Relaxed point defects in Zn2SiO4 (I-42d)

Each is one defect in a periodic cell, named by the atoms that it adds and removes. Nearby atoms may have rearranged, and its site needn't be the most stable one. Unless it was free, the lattice is the bulk crystal's, which may come from another functional.

One interstitial Ag atom (AgO32Si8Zn16, charge -1), loosely relaxed in r2SCAN:
57
Lattice="0 7.0128 -6.4413 7.0128 0 -6.4413 -7.0128 0 -6.4413" pbc="T T T"
Ag -0.609 6.295 -17.023
Zn -1.292 5.279 -14.992
Si 3.506 6.989 -14.566
O 0.034 1.486 -14.034
Zn 1.746 4.594 -13.717
O 0.117 5.628 -13.702
O 3.391 5.643 -13.645
O -3.702 5.691 -13.425
Si 0.039 7.003 -12.825
O 1.343 3.462 -12.183
O -1.36 3.579 -12.219
Zn -2.353 5.241 -12.081
Zn 4.589 5.352 -12.096
O -1.35 6.9 -11.97
Zn 2.265 1.802 -11.924
Si -0.008 3.557 -11.289
O -3.463 2.2 -10.599
O 3.641 2.156 -10.569
O 3.392 4.848 -10.581
Zn -5.106 5.889 -10.622
O -3.474 4.871 -10.526
O 0.06 4.942 -10.43
Zn 1.774 5.924 -10.376
O -0.076 2.236 -10.344
O -6.45 4.48 -10.319
Zn -1.849 1.233 -10.228
Si 3.513 3.502 -9.661
Si -3.457 3.514 -9.631
O 2.176 0.066 -9.086
Zn -5.831 1.844 -9.079
O -2.142 6.886 -9.018
Zn 1.078 1.699 -8.853
Zn -1.124 5.213 -8.898
O 2.116 3.388 -8.832
O -2.076 3.508 -8.756
O -4.728 3.366 -8.654
O 4.819 3.585 -8.673
O -2.162 0.11 -8.516
Si -3.604 0.093 -7.817
O 0.23 5.685 -7.599
O -0.045 1.346 -7.29
O 3.506 1.384 -7.302
Zn 1.77 4.551 -7.336
Zn -1.78 2.325 -7.177
Zn 5.271 2.263 -7.208
O -3.523 1.443 -6.907
O 5.536 0.071 -6.214
O 1.411 3.272 -5.959
O -1.269 3.68 -5.803
O -5.746 0.112 -5.665
Zn 2.478 1.673 -5.702
O 1.415 0.049 -5.497
Si 0.115 3.388 -4.973
O -0.055 1.995 -4.135
Zn -1.766 1.081 -4.047
O 2.184 0.148 -2.46
Si 0.038 0.071 -0.341

One interstitial Ag atom (AgO64Si16Zn32, charge +1), relaxed in r2SCAN:
113
Lattice="7.0128 -7.0128 6.4413 7.0128 7.0128 6.4413 -7.0128 -7.0128 6.4413" pbc="T T T"
Zn 1.903 -1.066 2.341
O 0.44 -2.335 2.414
Ag -0.923 -1.051 3.132
Si 3.53 -3.506 3.253
Si 3.487 3.469 3.267
O 2.164 0.09 3.906
O -2.116 -3.626 4.173
O 2.192 -3.611 4.184
Si 3.519 -0.001 4.825
Zn -1.532 -2.181 5.246
O -0.039 -5.677 5.559
Zn 5.27 -4.597 5.638
Zn 1.768 -2.371 5.62
Zn 5.285 2.378 5.64
O 3.624 -5.664 5.744
Zn -1.779 -4.874 5.708
O 0.115 -1.305 5.672
O 3.411 -1.345 5.748
O 3.627 1.352 5.733
O -3.48 -5.721 5.791
O -1.406 -3.323 7.038
O 1.302 -3.575 7.099
O 5.691 3.591 7.134
Zn 2.334 -5.238 7.161
O 5.659 -3.408 7.152
Zn 4.597 -1.751 7.248
Zn 2.453 1.788 7.228
O -1.357 -7.116 7.321
O 5.636 -7.072 7.285
O -5.668 -6.891 7.345
Zn -4.647 -5.223 7.277
O 5.689 -0.132 7.348
O 1.377 -6.94 7.381
O 1.378 0.171 7.421
Si -0.047 -3.475 8.004
Si 7.037 -3.464 8.038
Si 7.092 3.391 7.959
O 3.511 -4.782 8.648
O -3.537 -9.194 8.741
Zn 5.201 -5.671 8.661
O -3.396 -4.857 8.742
O 3.381 -2.089 8.743
O 3.639 2.131 8.736
O 3.497 -9.16 8.819
Zn -1.77 -5.953 8.85
O 0.124 -9.132 8.949
Zn 1.809 -8.129 8.889
O -0.165 -4.83 8.909
O 6.949 -4.843 8.918
O 0.009 -2.113 8.91
Zn 1.706 -1.093 8.871
Zn 8.695 -1.075 8.921
Zn 5.276 1.051 8.858
O 6.97 2.051 8.898
O 7.085 -2.14 8.993
Si 3.45 -3.47 9.616
Si 3.557 3.463 9.67
O -2.145 -7.134 10.348
O 4.807 -6.687 10.346
O 2.12 -6.923 10.425
Zn 1.052 -5.252 10.429
O 4.853 -0.092 10.408
O 2.124 0.08 10.378
O 9.159 0.113 10.383
Zn -1.069 -8.771 10.46
Zn 8.071 -5.302 10.452
O 2.082 -3.589 10.498
O 4.812 -3.421 10.529
Zn -1.1 -1.781 10.515
Zn 5.876 -1.773 10.494
Zn 8.12 1.785 10.462
O 2.202 -10.602 10.589
O -2.117 -10.418 10.588
O 9.147 -3.665 10.606
O -2.157 -3.421 10.594
Si 3.508 -6.891 11.281
Si 3.47 -0.045 11.29
Si 10.525 -0.006 11.276
O -0.085 -12.654 11.944
O -0.109 -5.713 11.935
O 0.134 -8.413 11.956
O 6.937 -5.61 12.012
Zn 5.246 -4.597 12.047
O 0.118 -1.365 11.972
O 7.121 -1.38 11.967
Zn 1.836 -9.371 12.066
O 3.632 -8.341 12.126
Zn 1.754 -2.457 12.061
Zn 8.771 -2.426 12.068
O 3.399 -1.411 12.186
O 10.424 -1.369 12.182
O 3.577 -5.608 12.267
Si 0.012 0.012 12.847
Si 0.023 -7.055 12.861
Si 7.048 -0.04 12.897
Si 7.039 -6.922 12.968
O 1.36 -3.783 13.408
O 1.384 -10.551 13.574
O 8.428 -3.571 13.612
O 5.703 -3.419 13.564
Zn 4.64 -1.791 13.66
Zn 11.624 -1.786 13.663
O 1.404 -7.005 13.751
Zn 2.433 -5.339 13.785
O 5.663 -7.012 13.857
Zn 4.59 -8.575 14.036
Si 7.052 -3.484 14.491
O 3.333 -9.175 15.276
O 3.615 -4.878 15.253
Zn 5.309 -5.824 15.4
O 6.96 -4.822 15.428
O 4.859 -7.139 16.788
Zn 8.156 -5.236 16.917

One interstitial Ag atom (AgO64Si16Zn32, charge +3), relaxed in r2SCAN:
113
Lattice="7.0128 -7.0128 6.4413 7.0128 7.0128 6.4413 -7.0128 -7.0128 6.4413" pbc="T T T"
Si 0.037 -0.032 0.145
O 0.401 -2.243 2.423
Zn 2.001 -1.048 2.375
Si 3.535 -3.532 3.248
Ag -0.94 -1.083 3.247
Si -3.491 -3.525 3.265
Si 3.499 3.44 3.279
O 2.113 0.065 3.961
O 2.18 -3.632 4.157
O -2.117 -3.476 4.186
Si 3.491 -0.021 4.858
O -0.088 -1.277 5.367
O -0.027 -5.697 5.532
Zn -1.749 -4.881 5.596
Zn 1.692 -2.37 5.567
Zn -1.884 -2.17 5.622
O -3.475 -5.701 5.749
O 3.689 -5.744 5.745
Zn 5.249 -4.568 5.658
O 3.367 -1.39 5.739
Zn 5.227 2.341 5.682
O 3.583 1.326 5.776
Si 7.007 -0.01 6.439
Zn 2.331 -5.238 7.118
O 1.281 -3.538 7.083
O -1.426 -3.406 7.066
O 5.624 -3.399 7.173
O 5.662 3.6 7.162
O -1.336 -7.121 7.328
O 1.405 -6.957 7.322
Zn -4.591 -5.183 7.258
Zn 4.559 -1.739 7.252
O 5.649 -0.116 7.349
O 1.31 0.059 7.251
Zn 2.404 1.737 7.272
O -5.606 -6.871 7.429
O 5.736 -7.24 7.654
Si -0.064 -3.518 7.998
Si 7.025 -3.463 8.026
Si 7.036 3.398 8.008
O -3.523 -9.226 8.724
O 3.44 -4.745 8.652
O 3.309 -2.046 8.728
Zn 5.155 -5.535 8.754
O -3.413 -4.909 8.79
Zn 1.64 -1.049 8.837
O 3.614 2.157 8.765
O 3.477 -9.12 8.859
Zn 1.766 -8.093 8.877
Zn -1.771 -5.977 8.857
O -0.154 -4.854 8.908
O 6.935 -4.843 8.909
O -0.112 -2.108 8.898
Zn 8.742 -1.116 8.859
Zn 5.231 1.046 8.86
O 0.124 -9.147 8.972
O 7.1 -2.141 8.973
O 6.901 2.096 8.966
Si 3.38 -3.415 9.609
O 2.084 -6.828 10.338
O 4.799 -6.73 10.349
O 9.193 0.082 10.34
O -2.18 -7.138 10.37
Zn 8.107 -5.266 10.414
O 4.821 -0.109 10.39
O 2.067 0.059 10.4
Zn 8.137 1.728 10.44
Zn -1.087 -8.766 10.466
Zn 1.005 -5.202 10.455
O 2.014 -3.516 10.504
O 4.767 -3.397 10.493
Zn 5.883 -1.766 10.458
O 2.175 -10.623 10.628
O -2.107 -10.446 10.574
O 9.158 -3.654 10.614
O -2.141 -3.459 10.612
Zn -1.058 -1.861 10.726
Si 10.559 -0.042 11.217
Si 3.418 -6.864 11.253
Si 3.448 -0.052 11.283
O 6.889 -5.569 11.912
O 0.1 -8.369 11.962
O -0.115 -5.651 11.989
Zn 5.22 -4.525 12.036
O 7.102 -1.404 11.958
O -0.186 -12.752 12.082
Zn 1.771 -9.356 12.073
O 3.45 -8.274 12.081
Zn 1.795 -2.463 12.128
Zn 8.757 -2.43 12.066
O 0.113 -1.402 12.145
O 10.471 -1.408 12.122
O 3.531 -5.538 12.183
O 3.404 -1.396 12.217
Si 6.966 -6.91 12.8
Si 7.05 -0.053 12.877
O 1.355 -10.575 13.546
O 1.369 -3.724 13.541
O 8.438 -3.585 13.62
O 5.709 -3.46 13.61
O 5.627 -6.985 13.741
Zn 4.69 -1.793 13.663
Zn 11.514 -1.843 13.659
O 1.368 -6.955 13.776
Zn 2.439 -5.339 13.774
Si 7.075 -3.499 14.52
Zn 4.973 -8.493 14.674
O 3.365 -9.23 15.245
O 3.621 -4.906 15.244
Zn 5.342 -5.767 15.354
O 7.02 -4.857 15.453
O 4.886 -7.221 16.679
Zn 8.108 -5.251 17.047

One interstitial Ag atom (AgO64Si16Zn32, atomic moments summing to 0.6 μB), relaxed in r2SCAN:
113
Lattice="7.0128 -7.0128 6.4413 7.0128 7.0128 6.4413 -7.0128 -7.0128 6.4413" pbc="T T T"
Zn 1.925 -1.247 2.272
O 0.133 -2.259 2.605
Ag 0.002 0.001 3.221
O 2.261 0.131 3.834
O 2.198 -3.625 4.121
O -2.216 -3.534 4.152
Zn -1.243 -1.925 4.166
Si 3.562 -0.004 4.812
O -0.087 -5.655 5.535
O 0.086 -1.355 5.518
Zn 1.768 -2.402 5.593
Zn 5.271 2.425 5.633
Zn -1.775 -4.68 5.69
Zn 5.277 -4.591 5.663
O 3.417 -1.353 5.725
O 3.621 1.365 5.715
O -3.44 -5.683 5.785
O 3.624 -5.642 5.774
Si 0.001 -7.013 6.442
Si 0 -0.001 6.45
Si 7.013 0 6.441
O 1.33 -3.574 7.098
O -1.371 -3.39 7.109
Zn 2.335 -5.238 7.193
O 5.648 -3.392 7.166
Zn 4.587 -1.743 7.249
Zn 2.423 1.736 7.22
O 5.661 3.595 7.158
O -1.358 -7.101 7.348
O 1.359 -6.925 7.349
Zn -4.611 -5.246 7.291
O 5.651 -0.102 7.346
O 1.362 0.094 7.338
O 5.659 -7.099 7.365
O -5.658 -6.927 7.366
Si -0.016 -3.482 8.024
Si 7.015 -3.453 8.071
Si 7.011 3.451 8.07
O -3.477 -9.231 8.729
Zn 5.089 -5.769 8.715
O 3.479 -4.797 8.732
O 3.572 2.098 8.745
O 3.389 -9.211 8.76
O -3.387 -4.817 8.762
O 3.384 -2.106 8.753
O 0.108 -9.185 8.928
Zn 1.755 -8.115 8.857
Zn -1.753 -5.913 8.858
O -0.107 -4.842 8.931
O 0.083 -2.126 8.934
Zn 1.732 -1.077 8.861
Zn 8.788 -1.06 8.867
Zn 5.238 1.059 8.868
O 6.879 -4.753 9.05
O 7.119 -2.086 8.962
O 6.907 2.086 8.963
Si 3.448 -3.454 9.67
Si 3.454 3.447 9.655
O 4.754 -7.148 10.277
O -2.085 -7.12 10.362
O 2.087 -6.909 10.362
O 4.842 -0.108 10.395
O 2.125 0.082 10.39
O 9.184 0.106 10.394
Zn -1.058 -8.79 10.456
Zn 1.061 -5.239 10.456
Zn 5.913 -1.754 10.467
Zn -1.074 -1.732 10.463
Zn 8.114 1.753 10.467
O 2.106 -10.643 10.571
O -2.098 -10.454 10.58
Zn 8.262 -5.09 10.612
O 2.099 -3.572 10.58
O 9.23 -3.478 10.592
O -2.106 -3.383 10.572
O 4.815 -3.387 10.565
Si 3.452 -7.012 11.254
Si 3.481 -0.016 11.3
Si 10.544 0.016 11.3
O -0.094 -12.664 11.986
O 0.103 -8.376 11.978
O -0.102 -5.651 11.977
O 6.928 -5.66 11.959
Zn 5.246 -4.613 12.033
O 0.096 -1.362 11.986
O 7.102 -1.359 11.977
Zn 1.742 -9.44 12.076
Zn 1.737 -2.422 12.104
Zn 8.788 -2.334 12.132
O 3.391 -8.379 12.159
O 3.596 -5.661 12.165
O 3.388 -1.371 12.216
O 10.453 -1.33 12.227
Si 0.001 0 12.875
O 8.384 -3.626 13.549
O 5.684 -3.442 13.538
O 1.353 -10.61 13.601
O 1.366 -3.623 13.608
Zn 4.681 -1.776 13.632
Zn 4.591 -8.75 13.661
Zn 2.427 -5.271 13.69
Zn 11.626 -1.768 13.731
O 5.651 -7.108 13.779
O 1.362 -6.91 13.788
Si 7.029 -3.533 14.465
O 3.441 -9.112 15.185
O 3.631 -4.908 15.194
Zn 5.281 -5.939 15.303
O 6.931 -4.888 15.375
Si 3.56 -10.461 16.096
Si 3.566 -3.56 16.11
O 4.888 -7.096 16.832
Zn 8.089 -5.281 16.904

One interstitial Ag atom (AgO64Si16Zn32, charge +2, atomic moments summing to 0.9 μB), relaxed in r2SCAN:
113
Lattice="7.0128 -7.0128 6.4413 7.0128 7.0128 6.4413 -7.0128 -7.0128 6.4413" pbc="T T T"
Si 0.03 -0.008 0.088
O 0.41 -2.285 2.399
Zn 1.948 -1.059 2.359
Si -3.472 -3.514 3.266
Si 3.52 -3.516 3.263
Ag -0.975 -1.15 3.252
Si 3.491 3.431 3.278
O 2.113 0.058 3.952
O 2.172 -3.619 4.181
O -2.112 -3.477 4.201
Si 3.483 -0.029 4.854
O -0.028 -5.697 5.53
O -0.033 -1.289 5.517
Zn -1.746 -4.862 5.616
Zn 1.681 -2.364 5.598
Zn -1.827 -2.138 5.604
O 3.674 -5.726 5.724
Zn 5.265 -4.582 5.656
Zn 5.235 2.332 5.68
O -3.461 -5.702 5.755
O 3.365 -1.388 5.751
O 3.584 1.321 5.769
Si 7.009 -0.032 6.438
Zn 2.345 -5.244 7.125
O 1.289 -3.559 7.11
O -1.423 -3.403 7.076
O 5.671 3.597 7.14
O 5.634 -3.406 7.17
Zn 4.567 -1.753 7.249
O -1.339 -7.12 7.328
O 1.399 -6.952 7.33
Zn -4.6 -5.192 7.254
O 1.333 0.107 7.333
Zn 2.422 1.757 7.28
O -5.621 -6.863 7.399
O 5.654 -0.13 7.352
O 5.705 -7.175 7.516
Si -0.062 -3.525 8.011
Si 7.022 -3.474 8.04
Si 7.062 3.392 7.974
O 3.474 -4.761 8.646
O -3.536 -9.215 8.734
Zn 5.167 -5.628 8.741
O 3.329 -2.065 8.729
O 3.482 -9.121 8.847
O -3.414 -4.913 8.783
O 3.634 2.164 8.772
Zn 1.779 -8.092 8.884
Zn -1.774 -5.983 8.864
O -0.162 -4.859 8.926
O 6.929 -4.849 8.925
O -0.109 -2.112 8.904
Zn 1.656 -1.071 8.859
Zn 8.737 -1.122 8.865
Zn 5.248 1.046 8.858
O 6.921 2.081 8.935
O 0.122 -9.13 8.965
O 7.099 -2.148 8.987
Si 3.404 -3.438 9.606
O 9.18 0.079 10.343
O -2.183 -7.149 10.37
O 2.084 -6.845 10.363
O 4.79 -6.73 10.362
Zn 8.089 -5.289 10.433
O 4.839 -0.107 10.393
O 2.096 0.066 10.394
Zn 8.134 1.743 10.434
Zn -1.082 -8.771 10.47
Zn 1.017 -5.21 10.466
O 2.026 -3.53 10.484
O 4.775 -3.402 10.512
Zn 5.881 -1.773 10.471
O 2.191 -10.602 10.628
O -2.117 -10.437 10.585
O 9.151 -3.668 10.615
O -2.151 -3.464 10.612
Zn -1.073 -1.863 10.721
Si 10.547 -0.042 11.223
Si 3.435 -6.858 11.267
Si 3.465 -0.049 11.285
O -0.144 -12.719 12.019
O 0.109 -8.397 11.968
O -0.129 -5.693 11.969
O 6.907 -5.576 11.96
Zn 5.224 -4.552 12.043
O 7.111 -1.403 11.961
Zn 1.807 -9.353 12.097
O 3.478 -8.271 12.106
Zn 1.799 -2.468 12.113
Zn 8.764 -2.435 12.066
O 0.136 -1.386 12.096
O 10.462 -1.405 12.132
O 3.529 -5.537 12.206
O 3.41 -1.396 12.214
Si 6.992 -6.907 12.874
Si 7.049 -0.051 12.879
O 1.362 -3.771 13.469
O 1.359 -10.573 13.566
O 8.439 -3.575 13.625
O 5.707 -3.447 13.602
Zn 4.674 -1.791 13.67
Zn 11.56 -1.807 13.666
O 1.369 -6.976 13.774
O 5.637 -6.958 13.799
Zn 2.439 -5.35 13.785
Si 7.07 -3.485 14.514
Zn 4.964 -8.495 14.662
O 3.361 -9.235 15.251
O 3.603 -4.896 15.269
Zn 5.33 -5.748 15.385
O 7.008 -4.828 15.458
O 4.872 -7.221 16.687
Zn 8.143 -5.238 17.011
